Relaxed structures: Pm-3m LuPd(111) on C2/m CuAl(10-1)

4 cells of LuPd(111) on 2 of CuAl(10-1), with [1-21] along [010]; the film is strained by +2.0% and −2.3% in the plane and +0.4% along its normal. The learned potential PET-MAD placed the film on the substrate, for up to three pairs of terminations. DFT then relaxed up to 6 Å on each side of the interface, with the rest of the substrate held and the rest of the film rigid, and the same atoms of each slab alone.

The interface (40 Al, 40 Cu, 24 Lu and 24 Pd atoms), relaxed in r2SCAN+rVV10:
128
Lattice="8.1243 0 0 0 9.7954 0 0 0 38.4" pbc="T T F"
Al 4.061 8.262 7.074
Al 8.123 8.262 7.074
Cu 4.061 1.041 7.327
Cu 8.123 1.041 7.327
Al 0 3.603 7.834
Al 4.062 3.603 7.834
Al 2.03 9.745 8.092
Al 6.093 9.745 8.092
Cu 2.031 2.34 8.202
Cu 6.093 2.34 8.202
Cu 2.031 4.844 8.413
Cu 6.093 4.844 8.413
Cu 2.03 7.388 8.406
Cu 6.092 7.388 8.406
Al 0 6.134 9.013
Al 4.062 6.134 9.013
Cu 4.061 8.735 9.485
Cu 8.123 8.735 9.485
Al 0 1.433 9.715
Al 4.062 1.433 9.715
Al 2.031 3.332 10.413
Al 6.093 3.332 10.413
Cu 2.03 5.993 10.622
Cu 6.093 5.993 10.622
Al 2.03 8.627 10.914
Al 6.093 8.627 10.914
Cu 4.061 7.27 11.587
Cu 8.123 7.27 11.587
Al 0.001 4.902 11.656
Al 4.063 4.902 11.656
Cu 4.06 9.794 11.763
Cu 8.122 9.794 11.763
Cu -0.001 2.54 11.901
Cu 4.062 2.54 11.901
Al 2.031 1.212 12.511
Al 6.093 1.212 12.511
Cu 2.031 3.843 12.821
Cu 6.093 3.843 12.821
Al 2.031 6.436 13.032
Al 6.093 6.436 13.032
Al 0 8.278 13.794
Al 4.062 8.278 13.794
Cu 0 1.076 14.005
Cu 4.062 1.076 14.005
Al 0 3.706 14.316
Al 4.062 3.706 14.316
Cu 2.033 2.36 14.882
Cu 6.09 2.405 14.986
Al 6.096 0.017 15.06
Cu 2.027 4.938 15.083
Cu 6.092 4.934 15.092
Al 2.035 0.017 15.172
Cu 6.096 7.43 15.239
Cu 2.032 7.416 15.291
Al 4.072 6.101 15.991
Al 8.114 6.09 16.006
Cu 0.08 8.742 16.218
Cu 3.994 8.737 16.236
Al 4.125 1.542 16.441
Al 8.069 1.556 16.432
Al 2.058 3.371 17.003
Al 6.115 3.549 17.201
Cu 2.033 5.957 17.458
Cu 6.098 6.032 17.493
Al 6.108 8.607 17.475
Al 2.071 8.567 17.969
Cu 8.09 7.381 18.439
Cu 0.056 0.031 18.507
Cu 4.105 0.053 18.544
Cu 4.166 7.324 18.476
Cu 4.012 2.529 18.623
Cu 0.081 2.588 18.59
Al 4.173 4.931 18.642
Al 6.134 1.34 18.725
Al 8.004 4.985 18.711
Cu 2.001 3.933 19.198
Al 2.028 1.315 19.747
Cu 6.124 3.663 19.904
Al 2.049 6.33 19.96
Al 6.108 8.635 20.047
Pd 3.413 8.548 20.713
Pd 7.547 1.25 20.812
Pd 7.46 6.338 20.803
Pd 3.632 3.818 20.989
Lu 4.735 1.34 21.44
Lu 0.734 8.706 21.404
Lu 0.604 3.752 21.525
Lu 4.808 6.185 21.493
Pd 2.04 1.311 22.454
Pd 2.098 6.237 22.539
Pd 6.09 3.761 22.634
Pd 6.157 8.672 22.57
Lu 3.398 8.664 23.522
Lu 7.447 1.313 23.582
Lu 3.368 3.764 23.645
Lu 7.484 6.234 23.575
Pd 4.714 1.282 24.413
Pd 0.686 8.669 24.419
Pd 0.633 3.779 24.461
Pd 4.745 6.245 24.454
Lu 2.031 1.308 25.482
Lu 6.094 3.766 25.509
Lu 2.042 6.231 25.513
Lu 6.098 8.673 25.504
Pd 7.455 1.326 26.488
Pd 3.393 3.775 26.488
Pd 7.455 6.223 26.488
Pd 3.393 8.672 26.488
Lu 4.736 1.322 27.444
Lu 0.674 3.771 27.444
Lu 4.736 6.22 27.444
Lu 0.674 8.669 27.444
Pd 2.026 1.315 28.567
Pd 6.088 3.764 28.567
Pd 2.026 6.213 28.567
Pd 6.088 8.662 28.567
Lu 7.433 1.314 29.404
Lu 3.371 3.763 29.404
Lu 7.433 6.212 29.404
Lu 3.371 8.661 29.404
Pd 4.721 1.315 30.341
Pd 0.658 3.764 30.341
Pd 4.721 6.213 30.341
Pd 0.658 8.662 30.341
Lu 2.03 1.31 31.364
Lu 6.092 3.759 31.364
Lu 2.03 6.208 31.364
Lu 6.092 8.656 31.364

The strained slab of Pm-3m LuPd(111) alone (24 Lu and 24 Pd atoms), relaxed in r2SCAN+rVV10:
48
Lattice="8.1243 0 0 0 9.7954 0 0 0 24" pbc="T T F"
Pd 7.488 1.301 6.827
Pd 3.425 3.749 6.827
Pd 7.492 6.202 6.826
Pd 3.431 8.644 6.826
Lu 4.707 1.301 7.34
Lu 0.643 3.751 7.34
Lu 4.71 6.196 7.34
Lu 0.649 8.65 7.339
Pd 2.003 1.302 8.449
Pd 2.005 6.199 8.447
Pd 6.068 8.647 8.445
Pd 6.065 3.749 8.45
Lu 7.413 1.301 9.423
Lu 3.35 3.75 9.423
Lu 7.415 6.2 9.422
Lu 3.353 8.647 9.422
Pd 4.689 1.302 10.279
Pd 0.627 3.751 10.28
Pd 4.691 6.198 10.279
Pd 0.629 8.649 10.279
Lu 2 1.301 11.33
Lu 6.062 3.751 11.331
Lu 2 6.2 11.33
Lu 6.063 8.648 11.33
Pd 7.425 1.304 12.328
Pd 3.363 3.753 12.328
Pd 7.425 6.202 12.328
Pd 3.363 8.65 12.328
Lu 4.706 1.3 13.284
Lu 0.644 3.749 13.284
Lu 4.706 6.198 13.284
Lu 0.644 8.647 13.284
Pd 1.996 1.293 14.407
Pd 6.058 3.742 14.407
Pd 1.996 6.191 14.407
Pd 6.058 8.64 14.407
Lu 7.403 1.292 15.245
Lu 3.341 3.741 15.245
Lu 7.403 6.19 15.245
Lu 3.341 8.639 15.245
Pd 4.691 1.293 16.181
Pd 0.628 3.742 16.181
Pd 4.691 6.191 16.181
Pd 0.628 8.64 16.181
Lu 2 1.288 17.204
Lu 6.062 3.737 17.204
Lu 2 6.186 17.204
Lu 6.062 8.635 17.204

The interface (40 Al, 40 Cu, 24 Lu and 24 Pd atoms), relaxed in r2SCAN+rVV10:
128
Lattice="8.1243 0 0 0 9.7954 0 0 0 38.4" pbc="T T F"
Al 2.026 6.399 6.902
Al 6.089 6.399 6.902
Al 4.061 8.195 7.387
Al 8.123 8.195 7.387
Cu 4.061 1.003 7.737
Cu 8.123 1.003 7.737
Al 4.061 3.604 8.149
Al 8.123 3.604 8.149
Al 2.03 9.722 8.483
Al 6.092 9.722 8.483
Cu 2.03 2.321 8.63
Cu 6.092 2.321 8.63
Cu 2.029 4.835 8.78
Cu 6.091 4.835 8.78
Cu 2.029 7.428 9.107
Cu 6.091 7.428 9.107
Al -0.001 6.081 9.523
Al 4.061 6.081 9.523
Cu 4.061 8.745 9.878
Cu 8.123 8.745 9.878
Al 4.06 1.45 10.117
Al 8.123 1.45 10.117
Al 2.031 3.339 10.832
Al 6.093 3.339 10.832
Cu 2.031 5.925 11.111
Cu 6.093 5.925 11.111
Al 2.031 8.65 11.374
Al 6.093 8.65 11.374
Cu 4.061 7.272 12.016
Cu 8.123 7.272 12.016
Cu 4.061 0.006 12.195
Cu 8.123 0.006 12.195
Al 0.001 4.898 12.157
Al 4.063 4.898 12.157
Cu 0 2.539 12.278
Cu 4.062 2.539 12.278
Al 2.031 1.212 12.961
Al 6.093 1.212 12.961
Cu 2.031 3.843 13.272
Cu 6.093 3.843 13.272
Al 2.031 6.436 13.483
Al 6.093 6.436 13.483
Al 0 8.278 14.244
Al 4.062 8.278 14.244
Cu 0 1.076 14.456
Cu 4.062 1.076 14.456
Al 4.061 3.716 14.771
Al 8.118 3.714 14.778
Cu 2.03 2.4 15.412
Cu 6.086 2.398 15.408
Cu 2.028 4.918 15.534
Cu 6.087 4.943 15.537
Al 2.032 0.02 15.628
Al 6.093 0.022 15.637
Cu 2.034 7.431 15.686
Cu 6.091 7.444 15.706
Al 4.082 6.11 16.391
Al 8.098 6.113 16.386
Cu 0.025 8.73 16.667
Cu 4.046 8.728 16.676
Al 0.014 1.587 16.833
Al 4.042 1.575 16.84
Al 6.069 3.562 17.59
Al 2.063 3.417 17.71
Cu 2.034 5.997 17.774
Cu 6.08 6.012 18.011
Al 6.109 8.509 18.28
Al 2.066 8.585 18.299
Cu 0.051 7.322 18.798
Cu 4.046 7.301 18.828
Cu 0.092 0.051 18.859
Cu 4.08 0.083 18.877
Al 0.065 4.931 18.927
Al 6.162 1.301 18.999
Cu 4.057 2.532 19
Cu 0.109 2.59 18.978
Al 3.986 4.917 18.979
Al 2.06 1.314 20.067
Cu 6.101 3.715 20.125
Cu 2.024 6.262 20.202
Pd 7.38 6.071 20.999
Pd 3.183 8.684 20.956
Pd 7.581 1.316 21.11
Pd 3.356 3.792 21.134
Lu 0.524 8.568 21.467
Lu 4.703 6.337 21.581
Lu 4.763 1.295 21.657
Lu 0.665 3.78 21.701
Pd 2.056 1.343 22.721
Pd 6.095 3.789 22.802
Pd 2.045 6.207 22.809
Pd 6.087 8.686 22.861
Lu 7.42 6.221 23.746
Lu 3.302 8.687 23.7
Lu 7.445 1.318 23.799
Lu 3.404 3.799 23.787
Pd 4.696 1.322 24.612
Pd 4.708 6.271 24.618
Pd 0.653 8.656 24.617
Pd 0.659 3.789 24.665
Lu 2.018 1.325 25.678
Lu 6.075 3.784 25.696
Lu 2.007 6.241 25.69
Lu 6.052 8.676 25.667
Pd 7.425 1.335 26.667
Pd 3.363 3.784 26.667
Pd 7.425 6.232 26.667
Pd 3.363 8.681 26.667
Lu 4.706 1.331 27.623
Lu 0.644 3.78 27.623
Lu 4.706 6.229 27.623
Lu 0.644 8.678 27.623
Pd 1.996 1.324 28.746
Pd 6.058 3.773 28.746
Pd 1.996 6.222 28.746
Pd 6.058 8.671 28.746
Lu 7.403 1.323 29.584
Lu 3.341 3.772 29.584
Lu 7.403 6.221 29.584
Lu 3.341 8.67 29.584
Pd 4.691 1.324 30.52
Pd 0.629 3.773 30.52
Pd 4.691 6.222 30.52
Pd 0.629 8.671 30.52
Lu 2 1.319 31.543
Lu 6.062 3.768 31.543
Lu 2 6.217 31.543
Lu 6.062 8.665 31.543

The interface (40 Al, 40 Cu, 24 Lu and 24 Pd atoms), relaxed in r2SCAN+rVV10:
128
Lattice="8.1243 0 0 0 9.7954 0 0 0 38.4" pbc="T T F"
Cu 2.03 6.043 7.042
Cu 6.092 6.043 7.042
Al 2.03 8.544 7.552
Al 6.092 8.544 7.552
Al -0.001 4.831 7.735
Al 4.062 4.831 7.735
Cu 0 7.257 7.846
Cu 4.062 7.257 7.846
Cu 0 9.779 8.095
Cu 4.062 9.779 8.095
Cu 0 2.511 8.33
Cu 4.063 2.511 8.33
Al 2.032 1.268 8.695
Al 6.094 1.268 8.695
Cu 2.03 3.859 8.916
Cu 6.092 3.859 8.916
Al 2.03 6.321 9.395
Al 6.093 6.321 9.395
Al 4.061 8.22 10.057
Al 8.123 8.22 10.057
Cu -0.001 1.043 10.341
Cu 4.061 1.043 10.341
Al 0 3.772 10.511
Al 4.062 3.772 10.511
Cu 2.03 2.398 11.187
Cu 6.092 2.398 11.187
Al 2.032 0.008 11.311
Al 6.094 0.008 11.311
Cu 2.029 4.889 11.397
Cu 6.091 4.889 11.397
Cu 2.031 7.441 11.564
Cu 6.093 7.441 11.564
Al 0 6.117 12.153
Al 4.062 6.117 12.153
Cu 0 8.748 12.463
Cu 4.062 8.748 12.463
Al 0 1.545 12.675
Al 4.062 1.545 12.675
Al 2.031 3.388 13.436
Al 6.093 3.388 13.436
Cu 2.031 5.981 13.648
Cu 6.093 5.981 13.648
Al 2.031 8.611 13.958
Al 6.093 8.611 13.958
Cu 0.005 7.326 14.64
Cu 4.053 7.309 14.585
Cu 0.046 0.02 14.697
Cu 4.019 0.026 14.72
Al 0.046 4.956 14.717
Al 4.016 4.954 14.751
Cu 4.092 2.565 14.924
Cu 8.111 2.578 14.884
Al 6.081 1.115 15.286
Al 2.068 1.226 15.582
Cu 6.094 4.157 15.73
Cu 2.046 3.876 15.89
Al 1.968 6.472 16.138
Al 6.097 6.593 16.108
Al 3.995 8.334 16.756
Cu 0.042 1.068 16.882
Al 8.116 8.423 16.901
Cu 4.009 1.115 17.141
Cu 6.167 2.393 17.264
Al 0.047 3.786 17.286
Al 4.037 3.781 17.326
Cu 6.066 4.988 18.182
Al 6.008 0.125 18.269
Cu 2.057 2.525 18.287
Cu 2.085 4.98 18.256
Cu 2.051 7.501 18.343
Al 1.925 0.113 18.369
Cu 6.012 7.497 18.363
Al 8.105 6.308 18.606
Cu 3.995 8.767 19.043
Al 7.897 1.64 19.128
Al 5.511 2.913 19.398
Al 4.054 6.276 19.585
Cu 8.058 8.789 19.561
Al 3.793 1.188 20.055
Al 8.113 4.051 20.13
Pd 1.522 6.136 20.636
Pd 5.683 9.15 20.824
Pd 1.4 1.493 20.878
Pd 5.605 4.66 20.98
Lu 2.898 3.863 21.368
Lu 2.49 8.699 21.419
Lu 6.949 6.826 21.483
Lu 6.603 1.72 21.791
Pd 4.05 6.504 22.509
Pd 0.056 4.156 22.631
Pd 8.059 9.129 22.646
Pd 3.875 1.405 22.678
Lu 1.384 6.418 23.573
Lu 5.316 8.93 23.609
Lu 1.288 1.628 23.652
Lu 5.393 4.154 23.681
Pd 6.756 6.536 24.443
Pd 2.606 8.886 24.401
Pd 2.663 4.038 24.462
Pd 6.687 1.616 24.608
Lu 4.005 1.606 25.547
Lu 4.025 6.53 25.54
Lu 8.091 8.925 25.518
Lu 8.095 4.075 25.572
Pd 1.325 1.615 26.532
Pd 5.388 4.064 26.532
Pd 1.325 6.513 26.532
Pd 5.388 8.961 26.532
Lu 6.731 1.612 27.488
Lu 2.669 4.061 27.488
Lu 6.731 6.509 27.488
Lu 2.669 8.958 27.488
Pd 4.021 1.604 28.611
Pd 8.083 4.053 28.611
Pd 4.021 6.502 28.611
Pd 8.083 8.951 28.611
Lu 1.304 1.603 29.448
Lu 5.366 4.052 29.448
Lu 1.304 6.501 29.448
Lu 5.366 8.95 29.448
Pd 6.716 1.604 30.385
Pd 2.653 4.053 30.385
Pd 6.716 6.502 30.385
Pd 2.653 8.951 30.385
Lu 4.025 1.599 31.408
Lu 8.087 4.048 31.408
Lu 4.025 6.497 31.408
Lu 8.087 8.946 31.408
